Relaxed structures: amorphous In56Zn44 oxide

A learned potential made each cell by melting and quenching, and DFT then relaxed it at 0 K.

A cell of the glass, with its volume free (In24O55Zn19), relaxed in r2SCAN+rVV10:
98
Lattice="10.7639 0 0 0 10.7639 0 0 0 10.7639" pbc="T T T"
O 0.502 0.229 0.037
In 9.204 4.519 0.025
O 0.242 3.142 0.05
O 2.029 5.532 0.176
Zn 1.687 1.753 0.263
O 4.737 3.839 0.403
In 0.954 7.261 0.665
Zn 9.644 9.968 0.675
Zn 3.898 5.518 0.752
In 5.637 9.872 0.851
Zn 6.448 6.497 1.106
O 8.098 3.159 1.234
O 6.396 0.979 1.37
O 10.323 5.733 1.416
In 4.461 2.07 1.467
Zn 2.142 9.945 1.582
O 6.638 8.332 1.653
In 1.226 4.322 1.755
O 3.969 10.635 1.863
O 2.382 2.553 1.979
O 9.004 9.993 2.427
O 1.377 8.184 2.476
Zn 7.921 0.901 2.641
O 2.977 5.668 2.644
Zn 7.019 3.799 2.657
O 1.017 0.107 2.84
O 6.185 5.61 2.793
O 5.223 2.938 3.273
Zn 9.664 5.74 3.288
Zn 4.475 4.797 3.431
In 7.659 8.583 3.413
O 0.247 4.204 3.615
In 10.663 9.336 3.703
Zn 4.675 10.256 3.658
In 1.881 1.652 3.838
O 9.434 7.553 3.798
In 2.644 7.35 3.933
O 6.582 10.337 3.922
O 8.331 4.515 4.086
O 8.783 1.542 4.224
O 4.297 8.479 4.416
O 3.648 0.687 4.723
Zn 9.62 3.146 4.704
O 2.522 3.238 5.087
Zn 1.201 4.729 5.217
In 6.869 5.363 5.218
O 1.489 8.835 5.164
O 7.05 7.499 5.287
O 9.097 9.724 5.335
In 4.558 2.566 5.367
O 4.891 4.823 5.387
In 7.415 0.609 5.555
O 1.108 0.915 5.675
O 2.38 6.175 5.706
O 6.556 2.489 5.929
Zn 2.591 10.323 5.957
In 5.383 8.452 6.144
O 10.249 6.424 6.314
O 10.662 3.581 6.387
In 8.861 7.915 6.377
In 10.275 0.156 6.657
In 1.169 7.549 6.801
O 5.984 10.265 6.896
Zn 3.826 5.307 6.992
In 1.711 2.535 7.072
O 7.657 5.152 7.209
O 3.751 1.974 7.276
O 8.485 0.827 7.423
Zn 9.623 4.88 7.414
O 4.808 7.093 7.588
O 10.62 9.076 7.633
In 6.924 3.08 7.858
O 2.937 9.774 7.876
O 2.502 4.232 8.143
O 7.791 8.107 8.249
O 0.647 1.095 8.279
O 5.303 4.382 8.313
In 4.351 0.512 8.57
In 7.299 10.242 8.628
O 1.931 7.213 8.664
In 6.372 6.147 8.78
O 6.211 1.466 9.067
Zn 1.316 5.349 9.117
O 8.532 3.159 9.224
O 10.163 5.621 9.161
In 1.1 9.69 9.228
In 3.778 8.056 9.254
Zn 3.962 3.42 9.376
Zn 9.099 7.296 9.52
In 9.944 1.661 9.615
O 5.339 9.607 9.594
O 8.467 0.226 10.234
O 3.442 1.596 10.202
O 7.721 6.08 10.418
O 4.969 6.761 10.444
O 10.321 8.43 10.448
Zn 7.244 1.992 10.672
O 2.421 8.857 10.723

A cell of the glass, with its volume free (In24O55Zn19), relaxed in r2SCAN+rVV10:
98
Lattice="10.8355 0 0 0 10.8355 0 0 0 10.8355" pbc="T T T"
O 6.882 0.276 0.138
O 10.57 0.69 0.267
O 1.014 8.985 0.275
O 3.636 9.705 0.28
In 0.372 2.587 0.393
O 6.494 7.853 0.439
O 9.801 6.673 0.518
O 7.265 3.785 0.863
In 2.212 5.586 0.967
O 4.156 6.58 1.131
O 8.734 9.366 1.34
O 10.1 3.995 1.428
Zn 3.906 2.378 1.521
Zn 4.697 8.522 1.458
In 2.082 10.31 1.68
In 10.466 8.261 1.813
Zn 9.522 0.276 1.852
O 2.081 1.575 1.879
Zn 6.478 0.261 2.082
O 3.222 4.102 2.147
Zn 7.523 7.988 2.135
O 1.102 6.747 2.424
O 5.411 1.919 2.68
Zn 4.547 5.376 2.668
O 6.091 9.276 2.709
O 8.088 1.204 2.762
O 0.269 10.083 2.78
In 7.336 3.334 2.909
In 10.276 5.425 2.911
O 3.306 9.136 3.021
O 9.011 7.213 3.195
Zn 2.006 2.968 3.282
O 6.155 5.047 3.583
Zn 2.283 7.638 3.845
O 8.95 4.245 3.983
O 0.913 4.367 4.129
O 3.576 6.242 4.208
In 4.918 9.347 4.453
O 10.096 1.388 4.769
In 4.954 2.122 4.798
Zn 8.339 7.956 4.847
In 0.307 10.462 4.848
In 8.024 0.776 4.878
Zn 10.484 3.187 4.941
O 6.987 2.688 5.042
O 3.006 2.84 4.965
O 9.065 9.759 5.134
O 5.813 0.222 5.175
O 1.082 8.465 5.181
Zn 2.552 4.866 5.318
In 5.455 6.131 5.263
O 6.442 7.97 5.409
Zn 8.109 4.174 5.703
O 2.103 0.15 5.846
O 3.939 8.509 6.1
Zn 0.308 7.126 6.299
O 9.322 7.521 6.538
O 4.251 5.104 6.623
O 9.702 3.589 6.733
O 6.956 5.323 6.678
Zn 2.279 9.237 6.702
O 1.45 5.772 6.778
O 7.878 0.534 7.05
In 2.538 1.794 6.974
O 4.679 2.211 7.013
In 9.041 9.614 7.305
Zn 6.028 0.869 7.403
In 5.409 8.578 7.536
O 10.459 0.402 7.712
In 5.66 3.978 7.792
In 8.173 6.484 7.947
In 9.103 2.01 7.999
O 2.042 3.551 7.959
Zn 0.23 4.326 8.028
In 2.98 5.695 8.232
O 7.338 8.44 8.301
O 1.507 8.809 8.415
O 5.182 10.38 8.451
O 7.036 2.571 8.552
O 9.996 5.824 8.753
O 4.372 7.345 8.886
O 2.319 0.969 9.062
O 9.624 9.125 9.308
O 4.445 4.576 9.423
In 0.594 10.533 9.431
O 7.242 5.459 9.495
Zn 3.047 2.98 9.625
O 9.903 3.16 9.552
In 0.086 7.453 9.692
Zn 4.035 0.229 9.778
O 1.984 6.552 9.933
Zn 2.875 8.364 9.879
In 7.712 9.312 10.304
In 5.506 6.221 10.353
In 6.564 2.255 10.534
O 4.494 1.988 10.558
In 8.961 4.812 10.63
O 1.751 3.927 10.664
